Relaxed crystal structures

ZrNiCu2 (P4/mmm), relaxed in r2SCAN:
{"group": "P4/mmm", "cell": {"a": 3.589, "c": 4.38}, "sites": [["Zr", "1a", 0, 0, 0], ["Ni", "1c", 0.5, 0.5, 0], ["Cu", "2e", 0, 0.5, 0.5]]}

ZrNiCu2 (Cmcm), relaxed in r2SCAN:
{"group": "Cmcm", "cell": {"a": 5.022, "b": 10.747, "c": 4.143}, "sites": [["Zr", "4c", 0, 0.2976, 0.25], ["Ni", "4c", 0, 0.8637, 0.25], ["Cu", "8g", 0.2504, 0.0615, 0.25]]}

ZrCu3 (Cmcm), no spin, relaxed in r2SCAN:
{"group": "Cmcm", "cell": {"a": 5.344, "b": 10.543, "c": 4.108}, "sites": [["Zr", "4c", 0, 0.3012, 0.25], ["Cu", "4c", 0, 0.8764, 0.25], ["Cu", "8g", 0.2575, 0.0685, 0.25]]}

ZrNiCu2 (Pnma), relaxed in r2SCAN:
{"group": "Pnma", "cell": {"a": 6.068, "b": 3.675, "c": 9.998}, "sites": [["Zr", "4c", 0.2591, 0.25, 0.3229], ["Cu", "4c", 0.1645, 0.25, 0.0292], ["Ni", "4c", 0.9332, 0.25, 0.8224], ["Cu", "4c", 0.558, 0.25, 0.9142]]}

ZrNiCu2 (C2/m), relaxed in r2SCAN:
{"group": "C2/m", "cell": {"a": 4.689, "b": 8.385, "c": 8.445, "beta": 97.97}, "sites": [["Zr", "2a", 0, 0, 0], ["Zr", "4i", 0.4677, 0, 0.3019], ["Ni", "4g", 0, 0.3405, 0], ["Ni", "2c", 0, 0, 0.5], ["Cu", "4f", 0.25, 0.25, 0.5], ["Cu", "8j", 0.4328, 0.3215, 0.2465]]}

ZrNiCu (Cmcm), no spin, relaxed in r2SCAN:
{"group": "Cmcm", "cell": {"a": 4.023, "b": 8.819, "c": 4.981}, "sites": [["Zr", "4c", 0, 0.2975, 0.25], ["Ni", "4c", 0, 0.5978, 0.25], ["Cu", "4a", 0, 0, 0]]}

ZrNiCu2 (Pmmn), relaxed in r2SCAN:
{"group": "Pmmn", "origin": 2, "cell": {"a": 4.066, "b": 4.987, "c": 49.453}, "sites": [["Zr", "2a", 0.25, 0.25, 0.0084], ["Ni", "2b", 0.25, 0.75, 0.0269], ["Cu", "4e", 0.75, 0, 0.0443], ["Ni", "2a", 0.25, 0.25, 0.0617], ["Zr", "2b", 0.25, 0.75, 0.0802], ["Zr", "2b", 0.75, 0.25, 0.0971], ["Ni", "2a", 0.75, 0.75, 0.1155], ["Cu", "4e", 0.25, 0.0001, 0.1329], ["Ni", "2b", 0.75, 0.25, 0.1503], ["Zr", "2a", 0.75, 0.75, 0.1688], ["Zr", "2a", 0.25, 0.25, 0.1857], ["Ni", "2b", 0.25, 0.75, 0.2041], ["Cu", "4e", 0.75, 0, 0.2215], ["Ni", "2a", 0.25, 0.25, 0.239], ["Zr", "2b", 0.25, 0.75, 0.2575], ["Zr", "2b", 0.75, 0.25, 0.2743], ["Ni", "2a", 0.75, 0.75, 0.2923], ["Cu", "4e", 0.25, 0.0016, 0.3102], ["Ni", "2b", 0.75, 0.25, 0.3275], ["Zr", "2a", 0.75, 0.75, 0.3452], ["Zr", "2a", 0.25, 0.25, 0.3642], ["Ni", "2b", 0.25, 0.75, 0.3802], ["Cu", "4e", 0.75, 0.0009, 0.3962], ["Cu", "4e", 0.25, 0.0017, 0.4241], ["Cu", "2b", 0.75, 0.25, 0.4408], ["Cu", "2a", 0.75, 0.75, 0.4409], ["Cu", "2a", 0.25, 0.25, 0.4693], ["Cu", "2b", 0.25, 0.75, 0.4694], ["Cu", "4e", 0.75, 0.0001, 0.4856]]}

ZrNiCu2 (Pmc21), relaxed in r2SCAN:
{"group": "Pmc2_1", "cell": {"a": 8.535, "b": 8.276, "c": 4.698}, "sites": [["Zr", "2a", 0, 0.2461, 0], ["Zr", "4c", 0.2874, 0.2603, 0.4616], ["Ni", "2a", 0, 0.0963, 0.5077], ["Ni", "4c", 0.2517, 0.4164, 0.956], ["Cu", "2a", 0, 0.4222, 0.5184], ["Cu", "2b", 0.5, 0.0005, 0.1989], ["Cu", "2b", 0.5, 0.2501, 0.9505], ["Cu", "2b", 0.5, 0.4977, 0.2049], ["Cu", "4c", 0.2518, 0.0705, 0.9479]]}

ZrNiCu2 (Pnma), relaxed in r2SCAN:
{"group": "Pnma", "cell": {"a": 6.089, "b": 8.25, "c": 8.962}, "sites": [["Zr", "4c", 0.3559, 0.75, 0.9267], ["Zr", "4c", -0.0106, 0.25, 0.7951], ["Ni", "8d", 0.3533, 0.0862, 0.9362], ["Cu", "8d", 0.1574, 0.5369, 0.7152], ["Cu", "4c", 0.1079, 0.25, 0.1136], ["Cu", "4a", 0, 0, 0]]}

ZrNiCu2 (Pm), relaxed in r2SCAN:
{"group": "Pm", "cell": {"a": 4.718, "b": 8.503, "c": 8.248, "beta": 89.86}, "sites": [["Zr", "1a", 0, 0, 0.25], ["Zr", "1a", 0.5056, 0, 0.7448], ["Zr", "2c", 0.4637, 0.2927, 0.2589], ["Zr", "2c", 0.962, 0.2945, 0.7481], ["Cu", "1a", 0.5149, 0, 0.0834], ["Cu", "1a", 0.5131, 0, 0.417], ["Cu", "1a", 0.0142, 0, 0.9152], ["Cu", "1a", 0.0192, 0, 0.5829], ["Ni", "2c", 0.9554, 0.2511, 0.4228], ["Ni", "2c", 0.4547, 0.2502, 0.5842], ["Ni", "2c", 0.9533, 0.2503, 0.0806], ["Cu", "2c", 0.4525, 0.2522, 0.9288], ["Cu", "1b", 0.2029, 0.5, 0.0053], ["Cu", "1b", 0.7045, 0.5, 0.0032], ["Cu", "1b", 0.9539, 0.5, 0.2535], ["Cu", "1b", 0.4531, 0.5, 0.7534], ["Cu", "1b", 0.205, 0.5, 0.5016], ["Cu", "1b", 0.7049, 0.5, 0.5049]]}

ZrNiCu2 (Cm), relaxed in r2SCAN:
{"group": "Cm", "cell": {"a": 4.728, "b": 8.252, "c": 16.987, "beta": 92.72}, "sites": [["Cu", "2a", 0.5, 0, 0], ["Cu", "4b", 0.249, 0.2491, 0.002], ["Zr", "2a", 0.0084, 0, 0.1008], ["Ni", "4b", 0.0202, 0.3379, 0.1262], ["Cu", "4b", 0.4321, 0.3338, 0.2374], ["Zr", "2a", 0.4453, 0, 0.2598], ["Cu", "2a", 0.9514, 0, 0.3646], ["Cu", "4b", 0.7043, 0.2511, 0.3632], ["Zr", "2a", 0.4658, 0, 0.4659], ["Ni", "4b", 0.4775, 0.3301, 0.4883], ["Zr", "2a", 0.9599, 0, 0.611], ["Cu", "4b", 0.9512, 0.3302, 0.6116], ["Cu", "4b", 0.5054, 0.3299, 0.7535], ["Zr", "2a", 0.4964, 0, 0.7537], ["Ni", "4b", -0.024, 0.3307, 0.8769], ["Zr", "2a", -0.0116, 0, 0.8984]]}

ZrNiCu2 (C2), relaxed in r2SCAN:
{"group": "C2", "cell": {"a": 4.766, "b": 8.144, "c": 8.74, "beta": 103.66}, "sites": [["Zr", "2a", 0, 0, 0], ["Ni", "2a", 0, 0.3355, 0], ["Cu", "2a", 0, 0.6665, 0], ["Zr", "4c", 0.9104, 0.2071, 0.2973], ["Ni", "4c", 0.914, 0.5343, 0.2457], ["Cu", "4c", 0.879, 0.8621, 0.2487], ["Cu", "2b", 0, 0.6986, 0.5], ["Cu", "4c", 0.2561, 0.4509, 0.5129]]}

ZrNiCu2 (Pmmn), relaxed in r2SCAN:
{"group": "Pmmn", "origin": 1, "cell": {"a": 5.145, "b": 4.449, "c": 4.788}, "sites": [["Zr", "2a", 0, 0, 0.632], ["Ni", "2b", 0, 0.5, 0.3221], ["Cu", "4f", 0.2543, 0, 0.139]]}

ZrNi3 (Pmmn), relaxed in r2SCAN:
{"group": "Pmmn", "origin": 1, "cell": {"a": 5.237, "b": 4.147, "c": 4.77}, "sites": [["Zr", "2a", 0, 0, 0.6439], ["Ni", "2b", 0, 0.5, 0.2818], ["Ni", "4f", 0.2392, 0, 0.1499]]}

ZrNiCu2 (Cmcm), relaxed in r2SCAN:
{"group": "Cmcm", "cell": {"a": 3.849, "b": 8.701, "c": 6.695}, "sites": [["Zr", "4c", 0, 0.4311, 0.25], ["Ni", "4c", 0, 0.7216, 0.25], ["Cu", "8f", 0, 0.1371, 0.0577]]}

ZrNiCu (Cmcm), no spin, relaxed in r2SCAN:
{"group": "Cmcm", "cell": {"a": 4.665, "b": 8.141, "c": 4.659}, "sites": [["Zr", "4c", 0, 0.2604, 0.25], ["Ni", "4c", 0, 0.5911, 0.25], ["Cu", "4c", 0, 0.9312, 0.25]]}

ZrNiCu2 (Cm), relaxed in PBEsol:
{"group": "Cm", "cell": {"a": 4.709, "b": 8.198, "c": 16.855, "beta": 93.44}, "sites": [["Cu", "2a", 0.5, 0, 0], ["Cu", "4b", 0.249, 0.2493, 0.0023], ["Zr", "2a", 0.0128, 0, 0.1007], ["Ni", "4b", 0.0253, 0.338, 0.1269], ["Cu", "4b", 0.4337, 0.3344, 0.2378], ["Zr", "2a", 0.4477, 0, 0.2611], ["Cu", "2a", 0.9583, 0, 0.3656], ["Cu", "4b", 0.7112, 0.2509, 0.3638], ["Zr", "2a", 0.4743, 0, 0.4661], ["Ni", "4b", 0.4912, 0.3288, 0.4895], ["Zr", "2a", 0.9545, 0, 0.6118], ["Cu", "4b", 0.9416, 0.3303, 0.6124], ["Cu", "4b", 0.5205, 0.33, 0.7536], ["Zr", "2a", 0.5075, 0, 0.7539], ["Ni", "4b", -0.0303, 0.3293, 0.8766], ["Zr", "2a", -0.013, 0, 0.8991]]}

ZrNiCu2 (I4/mmm), relaxed in r2SCAN:
{"group": "I4/mmm", "cell": {"a": 3.778, "c": 7.742}, "sites": [["Zr", "2a", 0, 0, 0], ["Ni", "2b", 0, 0, 0.5], ["Cu", "4d", 0, 0.5, 0.25]]}

ZrNiCu2 (P21/c), relaxed in r2SCAN:
{"group": "P2_1/c", "cell": {"a": 8.462, "b": 8.139, "c": 12.793, "beta": 91.56}, "sites": [["Zr", "4e", 0.0232, 0.1173, 0.3149], ["Zr", "4e", 0.1511, 0.1015, 0.0515], ["Zr", "4e", 0.3194, 0.6118, 0.3632], ["Zr", "4e", 0.392, 0.6179, 0.0974], ["Ni", "4e", 0.0522, 0.7022, 0.8493], ["Ni", "4e", 0.0549, 0.0681, 0.8537], ["Ni", "4e", 0.1356, 0.7314, 0.5216], ["Ni", "4e", 0.4217, 0.568, 0.5644], ["Cu", "4e", 0.1299, 0.0627, 0.5224], ["Cu", "4e", 0.2179, 0.646, 0.7012], ["Cu", "4e", 0.2193, 0.1316, 0.7049], ["Cu", "4e", 0.3079, 0.5514, 0.8924], ["Cu", "4e", 0.3095, 0.2327, 0.887], ["Cu", "4e", 0.3636, 0.1083, 0.2249], ["Cu", "4e", 0.4221, 0.2173, 0.5618], ["Cu", "4e", 0.4988, 0.6399, 0.7541]]}

ZrCu3 (P21/c), no spin, relaxed in r2SCAN:
{"group": "P2_1/c", "cell": {"a": 8.459, "b": 8.267, "c": 12.939, "beta": 90.53}, "sites": [["Zr", "4e", 0.023, 0.0998, 0.3158], ["Zr", "4e", 0.1632, 0.0972, 0.0517], ["Zr", "4e", 0.327, 0.5995, 0.3513], ["Zr", "4e", 0.3994, 0.5941, 0.1029], ["Cu", "4e", 0.052, 0.7199, 0.8526], ["Cu", "4e", 0.0554, 0.0824, 0.856], ["Cu", "4e", 0.1405, 0.7384, 0.5239], ["Cu", "4e", 0.4302, 0.5837, 0.5643], ["Cu", "4e", 0.1327, 0.0683, 0.5212], ["Cu", "4e", 0.2176, 0.6608, 0.7015], ["Cu", "4e", 0.218, 0.1473, 0.7035], ["Cu", "4e", 0.3055, 0.5668, 0.8923], ["Cu", "4e", 0.304, 0.2496, 0.8877], ["Cu", "4e", 0.3592, 0.0936, 0.2256], ["Cu", "4e", 0.4304, 0.228, 0.5625], ["Cu", "4e", 0.5002, 0.655, 0.7525]]}

ZrCu3 (C2/m), no spin, relaxed in r2SCAN:
{"group": "C2/m", "cell": {"a": 4.76, "b": 8.311, "c": 17.222, "beta": 94.48}, "sites": [["Zr", "4i", 0.2109, 0, 0.4341], ["Zr", "4i", 0.2358, 0, 0.7186], ["Zr", "4i", 0.2805, 0, 0.9151], ["Cu", "4i", 0.2439, 0, 0.1825], ["Cu", "8j", 0.0044, 0.2505, 0.8188], ["Cu", "8j", 0.1917, 0.3281, 0.4291], ["Cu", "8j", 0.2069, 0.1633, 0.0552], ["Cu", "8j", 0.217, 0.3274, 0.6928]]}
